Relaxed structures from a DFT study of these cases:
- a Ga vacancy with added 2 H near the interface of amorphous SiO2 on amorphous InGaZnO4 (model 2)
- a Ga vacancy near the interface of amorphous SiO2 on amorphous InGaZnO4 (model 2)

They can include metastable forms and reference structures, such as a clean host or a free molecule. Learned potentials proposed many of the starting structures, and made any amorphous part.

A periodic cell (Ga19H2In20O150Si35Zn20, charge -1), relaxed in r2SCAN:
246
Lattice="11 0 0 0 11 0 0 0 26.7144" pbc="T T T"
O 6.987 1.427 0.129
In 8.388 5.759 0.114
In 10.993 9.008 0.102
Zn 9.038 1.131 0.233
O 3.521 9.031 0.165
O 7.251 3.921 0.538
Zn 10.725 3.498 0.636
O 6.694 6.886 0.754
O 6.803 9.469 0.925
Zn 5.92 0.173 1.02
O 9.744 10.521 1.01
Ga 2.546 10.502 1.113
Zn 2.67 7.531 1.261
O 9.728 7.789 1.33
Zn 2.358 2.519 1.749
O 3.954 6.2 1.709
O 4.239 0.018 1.8
O 9.534 2.37 1.782
O 1.452 9.152 1.832
O 1.016 4.028 2.046
O 9.074 5.285 2.107
O 1.63 0.819 2.17
In 8.481 9.209 2.306
Zn 10.693 6.527 2.389
Zn 10.557 0.698 2.473
In 7.893 3.38 2.599
In 5.717 6.607 2.611
O 1.489 6.795 2.937
O 3.571 3.296 2.953
In 2.836 5.198 3.219
O 6.606 1.93 3.362
O 7.47 7.578 3.458
Ga 4.577 10.21 3.458
O 6.744 5 3.641
O 8.948 10.798 3.569
Ga 1.642 8.541 3.659
O 3.552 8.704 3.719
O 6.379 10.135 3.75
In 0.058 3.572 3.836
Ga 8.484 5.917 3.858
Zn 4.818 2.334 4.03
Zn 1.917 0.78 4.292
O 0.16 1.592 4.255
O 9.129 3.998 4.422
O 4.44 6.196 4.437
O 10.069 6.667 4.431
O 3.866 0.563 4.487
Ga 7.357 0.62 4.481
O 0.922 9.963 4.638
O 1.561 4.572 5.091
Zn 6.88 8.621 5.105
Zn 10.105 0.064 5.204
Ga 5.734 5.056 5.334
O 1.806 7.707 5.533
Ga 3.731 7.664 5.477
O 4.556 3.578 5.613
O 8.643 1.279 5.712
O 5.063 8.934 5.993
O 8.325 9.498 6.047
In 0.244 6.28 6.136
O 6.672 6.639 6.091
O 6.178 0.915 6.193
Ga 2.769 3.524 6.173
O 2.399 1.703 6.28
O 7.033 4.122 6.416
In 4.281 0.024 6.517
In 9.065 3.167 6.478
Ga 1.095 9.43 6.482
O 0.051 10.944 6.979
O 9.568 5.224 7.089
O 3.992 6.623 7.052
Zn 7.822 0.351 7.341
Zn 6.116 2.602 7.3
Ga 7.761 5.704 7.29
O 2.71 9.749 7.272
O 10.95 2.942 7.424
O 10.862 8.264 7.404
Ga 0.997 1.426 7.509
Zn 5.635 7.648 7.486
Ga 9.046 8.749 7.519
O 2.698 4.121 7.891
O 8.012 2.23 8.202
O 1.062 6.121 8.188
O 8.217 7.309 8.314
Ga 2.942 5.953 8.353
O 4.706 0.18 8.538
Zn 0.155 4.378 8.749
O 8.398 10.036 8.724
O 5.265 2.887 9.013
O 7.164 5.181 9.019
O 1.857 1.429 9.16
Ga 0.664 7.757 9.228
O 5.397 8.31 9.205
In 3.631 9.51 9.161
Zn 3.07 3.049 9.448
O 2.645 7.616 9.659
O 4.121 5.407 9.751
Ga 8.711 6.089 9.812
Ga 8.67 2.626 9.869
Ga 5.745 4.438 9.87
Zn 9.888 10.477 9.935
O 0.599 9.523 9.951
O 10.045 1.402 10.053
O 9.452 4.348 10.164
O 10.306 7.045 10.21
In 7.086 8.892 10.228
In 4.971 1.125 10.38
Ga 0.727 1.984 10.519
O 1.032 3.795 10.474
H 3.6 5.333 10.648
O 6.283 10.672 10.993
O 7.873 7.071 11.142
O 3.555 10.449 11.096
O 3.816 2.627 11.215
O 7.56 2.163 11.291
Ga 3.712 7.355 11.332
O 8.82 9.64 11.442
O 5.984 4.694 11.695
In 1.563 10.113 11.716
Zn 10.86 4.651 11.8
O 3.19 5.718 11.989
O 5.317 8.053 12.043
O 0.935 1.12 12.104
In 9.796 7.865 12.229
In 7.7 0.254 12.302
O 2.612 8.303 12.482
Zn 7.236 3.416 12.68
In 4.189 4.008 12.77
O 10.985 6.254 12.769
In 6.745 6.461 12.768
In 4.242 9.652 13.117
O 0.169 9.252 13.182
Zn 1.79 6.536 13.293
O 8.206 4.849 13.502
O 10.407 3.495 13.587
O 2.325 3.742 13.635
O 5.682 0.063 13.742
O 5.678 2.73 13.698
O 8.294 7.592 13.775
O 2.347 10.582 13.846
O 8.806 0.774 13.866
In 0.944 2.076 13.917
O 5.334 6.057 14.204
H 2.215 4.279 14.439
Si 1.016 9.864 14.438
Si 9.293 4.211 14.545
Si 5.479 1.417 14.651
O 0.044 0.068 15.01
Si 9.4 0.015 15.14
O 3.978 1.46 15.244
O 2.139 6.344 15.18
O 3.953 8.209 15.243
Si 8.082 8.119 15.285
O 8.415 3.154 15.421
Si 5.197 7.121 15.404
O 8.824 9.538 15.354
O 6.467 8.139 15.493
O 1.352 8.848 15.626
O 9.923 5.168 15.715
O 1.545 2.425 15.801
O 6.526 1.433 15.892
Si 2.479 7.709 15.909
Si 3.087 2.434 16.192
O 3.849 3.893 16.184
Si 7.947 1.997 16.434
O 9.057 0.831 16.481
O 8.668 7.258 16.507
O 4.969 6.274 16.762
Si 9.391 5.928 17.051
Si 4.582 4.8 17.304
O 2.679 7.729 17.516
O 3.132 1.894 17.711
O 5.924 4.098 17.829
O 8.339 5.078 17.932
O 7.882 2.49 17.967
O 10.548 6.35 18.101
O 0.719 0.811 18.448
Si 7.374 3.922 18.495
O 3.625 4.923 18.594
Si 1.991 1.796 18.825
Si 2.639 8.02 19.095
O 1.381 3.227 19.262
O 9.831 9.827 19.293
O 3.028 9.551 19.446
Si 10.843 0.079 19.601
Si 10.896 6.649 19.658
O 1.183 7.615 19.665
O 3.683 7.129 19.938
O 2.829 1.148 20.061
O 7.335 3.916 20.112
Si 3.805 5.532 20.082
O 9.931 1.172 20.402
O 0.148 5.236 20.434
O 9.755 7.489 20.469
Si 1.266 4.072 20.636
Si 9.301 9.03 20.646
O 0.953 10.495 20.647
Si 2.551 10.637 20.552
O 5.242 5.305 20.728
O 2.662 4.826 20.984
O 7.712 9.069 21.02
Si 6.465 4.485 21.355
Si 9.401 0.629 21.842
O 0.975 2.981 21.806
O 9.828 10.018 21.884
O 7.779 0.566 21.959
O 3.194 10.476 22
O 5.838 3.277 22.233
O 7.336 5.474 22.266
Si 7.254 10.034 22.273
O 5.662 9.896 22.357
O 10.057 1.57 22.974
Si 4.399 10.624 23.04
Si 0.484 2.322 23.191
O 4.859 1.129 23.385
O 9.619 4.987 23.427
O 8.802 7.402 23.389
Si 8.252 5.872 23.535
Si 5.298 2.658 23.605
O 7.853 9.739 23.761
O 1.405 1.253 24.022
O 3.949 3.39 24.187
O 0.498 3.509 24.274
O 0.929 6.034 24.299
Si 8.872 8.653 24.417
O 3.9 9.932 24.403
Si 10.777 4.913 24.529
O 6.461 2.831 24.738
O 3.216 7.362 24.807
O 7.55 5.622 24.939
O 10.315 9.145 24.872
Si 2.058 6.388 25.404
Si 4.004 8.664 25.39
O 5.586 8.321 25.47
Si 1.221 1.272 25.655
Si 3.466 3.534 25.724
O 8.162 8.16 25.82
O 2.758 4.973 25.921
O 10.234 4.915 26.079
O 10.795 1.824 26.195
O 2.387 2.372 26.26
O 1.554 10.813 26.261
Si 6.376 2.895 26.362
O 1.308 7.152 26.613
Si 6.736 8.238 26.572
O 4.771 3.178 26.662

A periodic cell (Ga19H2In20O150Si35Zn20, charge -1), relaxed in r2SCAN:
246
Lattice="11 0 0 0 11 0 0 0 26.7144" pbc="T T T"
O 6.993 1.476 0.135
In 8.411 5.813 0.121
In 10.989 9.023 0.07
O 3.507 9.074 0.114
Zn 9.038 1.15 0.221
Zn 10.722 3.513 0.637
O 7.243 3.979 0.569
O 6.705 6.941 0.744
O 6.783 9.514 0.917
Zn 5.905 0.224 1.01
O 9.738 10.532 1.004
Ga 2.534 10.524 1.084
Zn 2.676 7.571 1.233
O 9.714 7.785 1.291
Zn 2.362 2.537 1.729
O 3.936 6.23 1.698
O 4.22 0.043 1.786
O 9.53 2.387 1.793
O 1.453 9.163 1.811
O 1.01 4.044 2.06
O 9.071 5.309 2.122
O 1.608 0.841 2.151
In 8.468 9.216 2.273
Zn 10.681 6.54 2.377
Zn 10.537 0.707 2.465
In 7.881 3.401 2.598
In 5.708 6.627 2.584
O 3.569 3.323 2.935
O 1.464 6.809 2.954
In 2.816 5.215 3.203
O 6.574 1.956 3.343
Ga 4.536 10.242 3.45
O 7.449 7.608 3.452
O 6.725 5.027 3.641
Ga 1.626 8.559 3.645
O 8.916 10.792 3.564
O 3.527 8.726 3.717
In 0.044 3.573 3.84
O 6.33 10.158 3.761
Ga 8.457 5.939 3.859
Zn 4.787 2.359 4.046
Zn 1.885 0.773 4.241
O 0.145 1.594 4.27
O 9.115 4.008 4.427
O 4.416 6.223 4.419
O 10.029 6.703 4.436
O 3.808 0.593 4.478
Ga 7.318 0.641 4.455
O 0.887 9.967 4.616
O 1.533 4.582 5.122
Zn 6.825 8.642 5.091
Zn 10.063 0.075 5.195
Ga 5.698 5.091 5.329
Ga 3.703 7.67 5.477
O 4.52 3.616 5.623
O 1.782 7.735 5.562
O 8.588 1.27 5.704
O 5.011 8.948 6.011
O 6.102 0.98 6.149
In 0.189 6.264 6.108
O 6.655 6.66 6.087
O 8.208 9.535 6.11
Ga 2.755 3.596 6.25
O 2.416 1.768 6.354
O 6.988 4.139 6.409
In 4.236 0.073 6.521
In 9.002 3.149 6.472
Ga 1.069 9.426 6.467
O 3.979 6.59 7.041
O 0.004 10.932 6.951
O 9.493 5.18 7.11
Zn 7.683 0.313 7.323
Zn 6.029 2.652 7.276
Ga 7.702 5.697 7.306
O 2.651 9.88 7.276
O 10.775 8.28 7.384
Ga 0.965 1.397 7.472
O 10.877 2.886 7.456
Zn 5.61 7.656 7.474
Ga 8.953 8.763 7.559
O 2.761 4.195 7.99
O 0.936 6.028 8.088
O 7.911 2.189 8.185
O 8.2 7.277 8.343
Ga 2.838 6.077 8.358
O 4.824 0.124 8.529
Zn 0.058 4.369 8.715
O 8.242 10.008 8.784
O 5.186 2.962 9.001
O 7.051 5.203 9.045
Ga 0.536 7.742 9.138
In 3.631 9.456 9.124
O 1.76 1.389 9.17
O 5.365 8.251 9.214
O 2.408 7.702 9.337
Zn 2.992 2.975 9.453
Ga 8.667 6.031 9.812
Ga 8.517 2.56 9.862
Ga 5.639 4.48 9.936
O 4.013 5.635 10.006
O 0.352 9.464 10.018
Zn 9.689 10.434 10.011
O 9.894 1.358 10.158
O 9.333 4.255 10.184
O 10.322 6.886 10.215
In 5.028 1.152 10.327
Ga 0.589 1.964 10.447
In 6.979 8.772 10.363
O 0.956 3.749 10.463
H 3.404 5.141 10.611
O 3.423 10.58 10.92
O 7.331 2.002 11.217
O 3.801 2.61 11.191
O 7.926 6.986 11.197
O 6.01 10.502 11.24
O 8.672 9.587 11.543
In 1.586 9.897 11.608
Zn 10.758 4.645 11.738
Ga 3.913 6.961 11.748
O 5.929 4.632 11.758
O 5.488 7.879 12.084
O 0.604 1.087 12.159
In 9.833 7.801 12.226
H 10.652 0.901 12.309
O 2.852 8.312 12.285
O 3.073 5.496 12.409
In 7.531 0.165 12.459
Zn 7.218 3.307 12.649
O 0.006 6.171 12.79
In 4.391 9.752 12.78
In 4.195 3.789 12.929
In 6.885 6.335 12.875
O 0.259 9.15 13.139
O 8.276 4.724 13.397
O 10.502 3.514 13.599
O 2.397 10.564 13.623
O 9.015 0.775 13.687
O 5.783 2.551 13.729
Zn 1.646 6.029 13.707
O 8.432 7.475 13.841
O 5.78 10.937 13.88
In 0.954 2.09 14.097
O 2.732 3.128 14.142
O 5.445 6.005 14.273
Si 1.143 9.832 14.351
Si 9.34 4.195 14.533
Si 5.528 1.312 14.782
O 0.139 0.021 14.906
Si 9.498 0.027 15.04
O 8.813 9.596 15.209
O 4.012 8.085 15.266
Si 8.165 8.126 15.297
O 4.06 1.365 15.382
O 8.454 3.134 15.379
O 2.048 6.329 15.481
Si 5.295 7.084 15.462
O 6.56 8.12 15.499
O 1.509 8.911 15.59
O 9.896 5.212 15.682
O 6.656 1.352 15.95
Si 3.064 2.611 15.937
O 1.433 2.349 16.017
Si 2.562 7.732 15.997
O 4.001 3.997 16.081
O 9.203 0.859 16.379
Si 8.056 1.99 16.441
O 8.822 7.373 16.555
O 5.158 6.267 16.846
Si 9.44 5.968 17.061
Si 4.674 4.78 17.305
O 3.199 2.192 17.577
O 2.792 7.865 17.586
O 5.974 4.014 17.876
O 8.335 5.135 17.892
O 8.045 2.523 17.957
O 10.613 6.315 18.117
O 0.788 0.869 18.366
Si 7.447 3.928 18.497
Si 2.06 1.919 18.644
O 3.677 4.965 18.56
O 1.359 3.274 19.223
Si 2.716 8.076 19.172
O 9.944 9.887 19.25
Si 10.93 0.174 19.544
O 3.123 9.587 19.56
Si 10.962 6.677 19.666
O 1.236 7.659 19.672
O 2.93 1.244 19.866
O 3.731 7.134 19.995
O 7.438 3.929 20.119
Si 3.858 5.532 20.059
O 9.965 1.235 20.337
O 9.803 7.542 20.43
O 0.211 5.286 20.476
Si 2.632 10.804 20.505
Si 1.312 4.087 20.608
Si 9.374 9.093 20.586
O 1.034 10.659 20.632
O 5.302 5.277 20.685
O 7.774 9.131 20.944
O 2.725 4.808 20.959
Si 6.52 4.481 21.34
Si 9.443 0.682 21.773
O 1.032 3.001 21.793
O 9.884 10.076 21.833
O 7.819 0.614 21.892
O 3.266 10.776 21.974
O 5.895 3.271 22.229
Si 7.29 10.084 22.195
O 7.339 5.489 22.282
O 5.694 9.95 22.282
O 10.079 1.613 22.926
Si 4.465 10.695 23.015
Si 0.509 2.349 23.161
O 9.611 5.001 23.442
O 8.813 7.429 23.379
O 5.018 1.128 23.515
Si 8.257 5.905 23.54
Si 5.37 2.691 23.623
O 7.875 9.78 23.69
O 1.406 1.274 24.014
O 3.986 3.392 24.177
O 0.503 3.523 24.263
O 0.923 6.05 24.296
O 3.898 9.918 24.31
Si 8.874 8.701 24.38
Si 10.778 4.922 24.528
O 6.516 2.944 24.758
O 3.217 7.37 24.792
O 10.32 9.182 24.846
O 7.564 5.691 24.958
Si 3.998 8.69 25.341
Si 2.061 6.398 25.39
O 5.579 8.354 25.45
Si 1.214 1.299 25.638
Si 3.478 3.544 25.704
O 8.154 8.252 25.795
O 2.765 4.982 25.901
O 10.242 4.928 26.084
O 10.792 1.848 26.198
O 1.535 10.836 26.246
O 2.392 2.387 26.252
Si 6.388 2.951 26.376
Si 6.731 8.289 26.549
O 1.313 7.162 26.604
O 4.776 3.197 26.661

A periodic cell (Ga19H2In20O150Si35Zn20, charge +2, net moment 1 μB), relaxed in r2SCAN:
246
Lattice="11 0 0 0 11 0 0 0 26.7144" pbc="T T T"
In 8.405 5.836 0.074
O 3.474 9.077 0.056
Zn 9.015 1.19 0.217
O 6.991 1.502 0.213
Zn 10.737 3.547 0.579
O 7.226 4.007 0.606
O 6.667 6.929 0.713
Zn 5.845 0.181 0.88
O 6.738 9.493 0.895
Ga 2.525 10.501 1.045
O 9.71 10.548 0.952
Zn 2.657 7.553 1.146
O 9.714 7.806 1.234
Zn 2.386 2.541 1.664
O 3.941 6.249 1.663
O 4.2 0.053 1.764
O 1.441 9.155 1.766
O 9.605 2.436 1.866
O 1.055 4.069 1.974
O 1.592 0.846 2.128
O 9.091 5.354 2.094
In 8.471 9.235 2.203
Zn 10.701 6.588 2.318
Zn 10.574 0.688 2.378
In 7.904 3.47 2.599
In 5.717 6.66 2.56
O 1.476 6.822 2.926
O 3.487 3.286 3.012
In 2.819 5.228 3.124
O 6.611 2.051 3.42
O 7.459 7.683 3.43
Ga 4.563 10.301 3.436
O 8.961 10.833 3.511
Ga 1.64 8.575 3.574
In 0.031 3.555 3.697
O 6.771 5.109 3.668
O 3.539 8.789 3.721
Ga 8.498 6.028 3.821
O 6.348 10.229 3.829
Zn 1.948 0.775 4.133
Zn 4.818 2.42 4.055
Ga 7.419 0.684 4.37
O 0.279 1.671 4.409
O 9.17 4.079 4.409
O 4.447 6.269 4.38
O 10.049 6.813 4.412
O 3.847 0.637 4.515
O 0.878 9.99 4.531
Zn 10.104 0.153 5.113
O 1.514 4.646 5.057
Zn 6.901 8.685 5.111
Ga 5.741 5.203 5.347
Ga 3.719 7.702 5.42
O 1.799 7.771 5.541
O 4.585 3.691 5.633
O 8.613 1.364 5.66
O 5.021 8.989 6.015
Ga 2.769 3.711 6.102
In 0.234 6.292 6.056
O 6.686 6.784 6.15
O 8.263 9.605 6.158
Ga 1.055 9.454 6.347
O 6.151 1.002 6.393
In 9.046 3.275 6.424
O 7.045 4.276 6.45
In 4.357 0.013 6.517
O 2.524 1.889 6.509
O 10.984 10.971 6.898
O 4.027 6.572 6.967
O 9.568 5.3 7.055
O 2.618 10.005 7.137
Zn 6.147 2.761 7.25
Zn 7.877 0.405 7.305
Ga 0.891 1.485 7.316
Ga 7.799 5.845 7.322
O 10.886 8.364 7.444
O 10.859 2.959 7.528
Zn 5.526 7.753 7.497
Ga 9.075 8.865 7.588
O 2.709 4.162 7.91
O 1.028 6.117 8.143
O 8.037 2.292 8.21
Ga 2.932 6.026 8.308
O 8.331 7.386 8.398
Zn 3.371 2.422 8.514
O 4.336 0.614 8.676
Zn 0.29 4.412 8.733
O 8.444 10.133 8.837
O 5.268 3.154 9.018
O 1.716 1.311 9.092
O 7.276 5.253 9.101
Ga 0.681 7.799 9.157
O 2.598 7.848 9.228
O 5.464 8.386 9.238
In 2.7 10.299 9.154
Ga 8.733 2.786 9.83
Ga 5.716 4.772 9.844
O 4.056 5.691 9.855
Ga 8.848 6.209 9.851
O 0.674 9.698 9.994
O 9.63 4.453 10.144
Zn 9.889 10.606 10.06
In 5.579 1.423 10.226
O 10.052 1.556 10.339
O 10.44 7.164 10.342
In 7.131 8.965 10.372
Ga 0.816 2.043 10.528
Ga 4.115 7.973 10.484
O 1.227 3.859 10.616
O 7.441 2.337 11.116
O 3.399 9.72 11.068
O 6.329 10.772 11.101
O 7.965 7.081 11.245
O 3.888 2.397 11.261
In 3.272 4.479 11.459
O 8.865 9.744 11.6
O 5.631 4.756 11.742
Zn 10.839 4.745 11.828
O 2.891 6.915 11.773
H 3.415 1.864 11.919
O 5.454 8.077 11.855
In 1.545 10.047 11.915
O 1.236 1.13 12.09
In 7.763 0.447 12.434
In 9.709 7.893 12.402
Zn 6.787 3.432 12.68
In 6.671 6.476 12.794
O 10.786 6.228 12.989
O 2.757 7.443 12.972
O 2.231 4.633 13.175
O 0.312 9.084 13.347
O 6.394 1.756 13.514
O 10.213 3.559 13.541
O 7.902 4.811 13.548
In 4.459 9.008 13.493
O 9.376 0.734 13.772
In 0.36 1.871 13.836
H 2.3 3.849 13.793
O 8.158 7.646 13.932
O 2.579 10.085 13.87
O 5.836 10.381 14.148
Zn 1.236 6.063 14.168
O 5.247 6.919 14.207
Si 9.067 4.212 14.545
Si 1.199 9.66 14.62
O 2.051 2.633 14.671
Si 5.763 0.884 14.758
O 4.269 1.337 15.148
O 0.325 10.981 15.114
Si 9.646 10.985 15.201
O 8.269 3.073 15.376
O 8.899 9.607 15.375
Si 8.129 8.18 15.464
O 9.797 5.107 15.71
Si 3.202 2.385 15.778
O 2.131 6.271 15.759
Si 5.291 7.314 15.771
O 3.95 8.279 15.809
O 1.359 8.758 15.908
O 6.606 8.219 16.031
O 6.734 1.079 16.054
O 4.001 3.757 16.12
O 9.346 0.957 16.426
Si 2.491 7.674 16.387
Si 8.046 1.925 16.49
O 8.951 7.343 16.554
O 5.169 6.068 16.755
O 2.493 1.793 17.082
Si 9.402 5.902 17.108
Si 4.647 4.637 17.314
O 5.924 3.874 17.922
O 8.213 5.127 17.878
O 8.049 2.492 17.984
O 2.672 7.749 17.956
O 10.574 6.17 18.188
O 0.509 0.606 18.316
Si 1.781 1.626 18.503
Si 7.416 3.876 18.535
O 3.61 4.861 18.519
O 1.238 3.026 19.111
O 9.862 9.619 19.332
O 2.875 0.958 19.498
Si 2.593 7.878 19.553
Si 10.763 10.959 19.603
Si 10.838 6.472 19.781
O 1.09 7.473 19.965
O 3.073 9.341 19.996
O 7.468 3.876 20.146
Si 3.768 5.262 20.092
O 3.599 6.849 20.249
O 9.789 1.034 20.336
Si 1.191 3.804 20.538
O 0.108 5.019 20.469
O 9.627 7.297 20.504
Si 2.565 10.762 20.552
O 5.222 4.972 20.651
Si 9.235 8.867 20.672
O 0.961 10.655 20.671
O 2.637 4.439 20.886
O 7.633 8.961 20.987
Si 6.506 4.357 21.369
O 0.904 2.695 21.685
Si 9.305 0.512 21.799
O 7.686 0.473 21.874
O 9.768 9.904 21.869
O 3.238 0.128 21.96
O 5.521 9.895 22.225
Si 7.123 9.963 22.19
O 5.974 3.117 22.272
O 7.225 5.463 22.278
O 9.956 1.448 22.94
Si 4.381 10.723 23.013
Si 0.388 2.196 23.122
O 9.539 4.981 23.375
O 8.755 7.4 23.352
Si 8.185 5.879 23.512
O 5.075 1.032 23.667
Si 5.413 2.608 23.678
O 7.702 9.693 23.693
O 1.317 1.188 24.013
O 0.408 3.454 24.128
O 4.014 3.331 24.171
O 0.897 5.976 24.239
O 3.735 9.852 24.208
Si 8.79 8.677 24.346
Si 10.724 4.867 24.438
O 6.535 2.928 24.816
O 3.192 7.31 24.773
O 10.227 9.209 24.79
O 7.516 5.666 24.942
Si 2.019 6.342 25.343
Si 3.94 8.665 25.274
O 5.535 8.389 25.404
Si 1.168 1.272 25.629
Si 3.47 3.507 25.68
O 8.115 8.21 25.783
O 2.724 4.928 25.868
O 10.201 4.891 26.005
O 10.768 1.861 26.205
O 2.382 2.337 26.222
O 1.467 10.81 26.251
Si 6.373 2.967 26.424
Si 6.678 8.273 26.511
O 1.271 7.13 26.551
O 4.747 3.187 26.684
In 10.964 9.028 26.696

A periodic cell (Ga19H2In20O150Si35Zn20, net moment 1 μB), relaxed in r2SCAN:
246
Lattice="11 0 0 0 11 0 0 0 26.7144" pbc="T T T"
In 10.963 9.04 0.013
In 8.411 5.839 0.101
O 3.465 9.077 0.056
Zn 9.021 1.181 0.244
O 6.986 1.498 0.18
Zn 10.72 3.539 0.597
O 7.213 4.011 0.598
O 6.66 6.933 0.706
Zn 5.873 0.201 0.933
O 6.759 9.505 0.895
O 9.732 10.55 0.991
Ga 2.524 10.513 1.067
Zn 2.647 7.556 1.165
O 9.697 7.797 1.23
O 3.94 6.25 1.648
Zn 2.367 2.534 1.711
O 4.218 0.033 1.764
O 9.549 2.426 1.802
O 1.435 9.156 1.765
O 1.039 4.055 1.985
O 1.63 0.836 2.146
O 9.084 5.341 2.095
In 8.468 9.233 2.242
Zn 10.571 0.721 2.435
Zn 10.678 6.599 2.357
In 7.888 3.446 2.609
In 5.715 6.645 2.563
O 1.476 6.832 2.911
O 3.533 3.317 2.967
In 2.82 5.236 3.13
O 6.599 2.008 3.402
O 7.46 7.656 3.432
Ga 4.558 10.283 3.442
O 8.91 10.822 3.539
Ga 1.635 8.584 3.588
In 0.037 3.6 3.749
O 6.75 5.083 3.667
O 3.535 8.772 3.707
Ga 8.483 5.995 3.842
O 6.339 10.19 3.831
Zn 4.812 2.408 4.04
O 0.167 1.631 4.24
Zn 1.93 0.829 4.258
Ga 7.367 0.669 4.447
O 9.139 4.071 4.404
O 4.442 6.256 4.363
O 10.053 6.788 4.396
O 3.869 0.628 4.51
O 0.873 9.997 4.543
O 1.521 4.65 5.05
Zn 10.069 0.119 5.125
Zn 6.905 8.665 5.127
Ga 5.712 5.189 5.366
Ga 3.717 7.685 5.414
O 1.806 7.771 5.533
O 4.57 3.651 5.632
O 8.627 1.374 5.677
O 5.008 8.966 6.023
Ga 2.749 3.65 6.102
In 0.23 6.301 6.081
O 6.684 6.777 6.139
O 8.28 9.589 6.156
O 6.193 0.963 6.324
O 2.325 1.847 6.255
In 9.034 3.28 6.448
Ga 1.05 9.456 6.359
O 7.025 4.27 6.453
In 4.375 10.998 6.515
O 4.048 6.502 6.92
O 10.953 10.96 6.907
O 9.55 5.309 7.017
O 2.605 10.05 7.121
Zn 6.132 2.728 7.213
Zn 7.929 0.406 7.337
Ga 0.865 1.477 7.34
Ga 7.794 5.848 7.328
O 10.899 8.331 7.428
Zn 5.51 7.722 7.504
O 10.836 2.958 7.559
Ga 9.09 8.854 7.598
O 2.703 4.09 7.903
O 1.049 6.072 8.142
O 8.033 2.275 8.225
Ga 2.951 5.997 8.283
O 8.338 7.38 8.402
O 4.338 0.654 8.628
Zn 3.381 2.491 8.759
Zn 0.349 4.368 8.799
O 8.479 10.126 8.842
O 5.327 3.15 8.986
O 1.72 1.313 9.072
O 7.32 5.233 9.102
O 2.634 7.865 9.12
Ga 0.729 7.779 9.154
O 5.476 8.354 9.238
In 2.717 10.296 9.152
Ga 8.768 2.784 9.831
Ga 5.751 4.759 9.831
O 4.101 5.66 9.776
Ga 8.888 6.195 9.854
O 0.714 9.657 10.012
Zn 9.935 10.557 10.081
In 5.631 1.415 10.188
O 9.661 4.441 10.152
O 10.467 7.162 10.322
O 10.055 1.521 10.361
In 7.134 8.933 10.392
Ga 4.116 7.94 10.486
Ga 0.827 1.987 10.561
O 1.239 3.811 10.639
O 3.466 9.73 11.026
O 7.472 2.352 11.124
O 3.866 2.462 11.111
O 6.381 10.778 11.073
O 8 7.053 11.254
In 3.327 4.632 11.521
O 8.887 9.725 11.61
H 3.342 1.903 11.711
O 5.647 4.759 11.739
O 3.017 6.87 11.67
Zn 10.896 4.726 11.87
O 5.527 8.091 11.853
In 1.613 9.816 11.966
O 1.268 1.009 12.075
In 7.819 0.474 12.386
In 9.718 7.892 12.41
Zn 6.79 3.422 12.682
In 6.674 6.485 12.796
O 2.616 7.717 12.8
O 10.788 6.242 12.987
O 2.165 4.66 13.169
O 6.393 1.719 13.488
O 10.197 3.527 13.542
In 4.399 8.943 13.46
O 0.249 9.112 13.481
O 7.892 4.804 13.564
O 9.371 0.738 13.793
In 0.381 1.834 13.771
H 2.211 3.914 13.831
O 2.555 10.124 13.937
Zn 1.415 6.317 13.967
O 8.162 7.64 13.951
O 5.241 6.914 14.231
O 5.727 10.352 14.174
Si 9.061 4.188 14.542
Si 5.719 0.865 14.722
O 1.991 2.678 14.706
Si 1.184 9.718 14.696
O 4.252 1.416 15.104
O 0.309 0.043 15.186
Si 9.634 10.998 15.222
O 8.238 3.059 15.374
O 8.904 9.609 15.407
Si 8.143 8.179 15.474
O 9.769 5.072 15.728
O 2.13 6.383 15.684
Si 3.177 2.426 15.762
Si 5.297 7.339 15.782
O 3.983 8.327 15.86
O 6.676 1.073 16.04
O 1.396 8.877 16.03
O 3.955 3.807 16.136
O 6.628 8.214 16.061
Si 2.51 7.736 16.392
O 9.281 0.94 16.461
Si 7.988 1.912 16.478
O 8.968 7.339 16.568
O 5.164 6.098 16.784
O 2.523 1.802 17.091
Si 9.39 5.884 17.102
Si 4.619 4.674 17.322
O 5.881 3.895 17.944
O 8.189 5.132 17.888
O 7.984 2.488 17.977
O 2.699 7.688 17.971
O 10.559 6.134 18.2
O 0.515 0.617 18.316
Si 1.791 1.635 18.494
Si 7.383 3.881 18.527
O 3.593 4.895 18.545
O 1.247 3.033 19.113
O 9.862 9.622 19.329
O 2.874 0.965 19.505
Si 2.581 7.873 19.551
Si 10.765 10.963 19.593
Si 10.833 6.468 19.775
O 1.065 7.497 19.948
O 3.066 9.343 19.975
O 7.451 3.878 20.143
Si 3.762 5.274 20.117
O 9.79 1.036 20.331
O 3.552 6.853 20.314
Si 1.204 3.8 20.546
O 0.136 5.03 20.486
O 9.62 7.295 20.502
Si 2.562 10.761 20.545
O 5.226 5.016 20.667
Si 9.238 8.867 20.668
O 0.959 10.653 20.665
O 2.657 4.412 20.909
O 7.636 8.964 20.984
Si 6.504 4.368 21.371
O 0.903 2.682 21.678
Si 9.309 0.513 21.794
O 7.689 0.475 21.865
O 9.771 9.905 21.864
O 3.24 0.112 21.954
O 5.528 9.896 22.225
Si 7.13 9.965 22.191
O 5.955 3.126 22.261
O 7.239 5.458 22.288
O 9.956 1.45 22.934
Si 4.382 10.721 23.014
Si 0.392 2.193 23.125
O 8.756 7.409 23.349
O 9.557 4.994 23.37
Si 8.2 5.883 23.521
O 5.073 1.038 23.649
Si 5.403 2.617 23.674
O 7.716 9.702 23.689
O 1.318 1.182 24.008
O 0.419 3.461 24.11
O 4.003 3.334 24.162
O 0.91 5.978 24.235
O 3.738 9.85 24.205
Si 10.736 4.871 24.444
Si 8.796 8.681 24.356
O 6.532 2.941 24.8
O 3.204 7.312 24.767
O 10.233 9.208 24.802
O 7.539 5.668 24.951
Si 2.028 6.349 25.345
Si 3.942 8.669 25.286
O 5.54 8.407 25.408
Si 1.172 1.27 25.631
Si 3.464 3.505 25.679
O 8.109 8.216 25.776
O 2.73 4.931 25.859
O 10.209 4.888 26.001
O 10.767 1.861 26.181
O 2.38 2.339 26.203
O 1.477 10.811 26.25
Si 6.374 2.968 26.414
O 1.276 7.138 26.542
Si 6.682 8.285 26.521
O 4.748 3.183 26.665
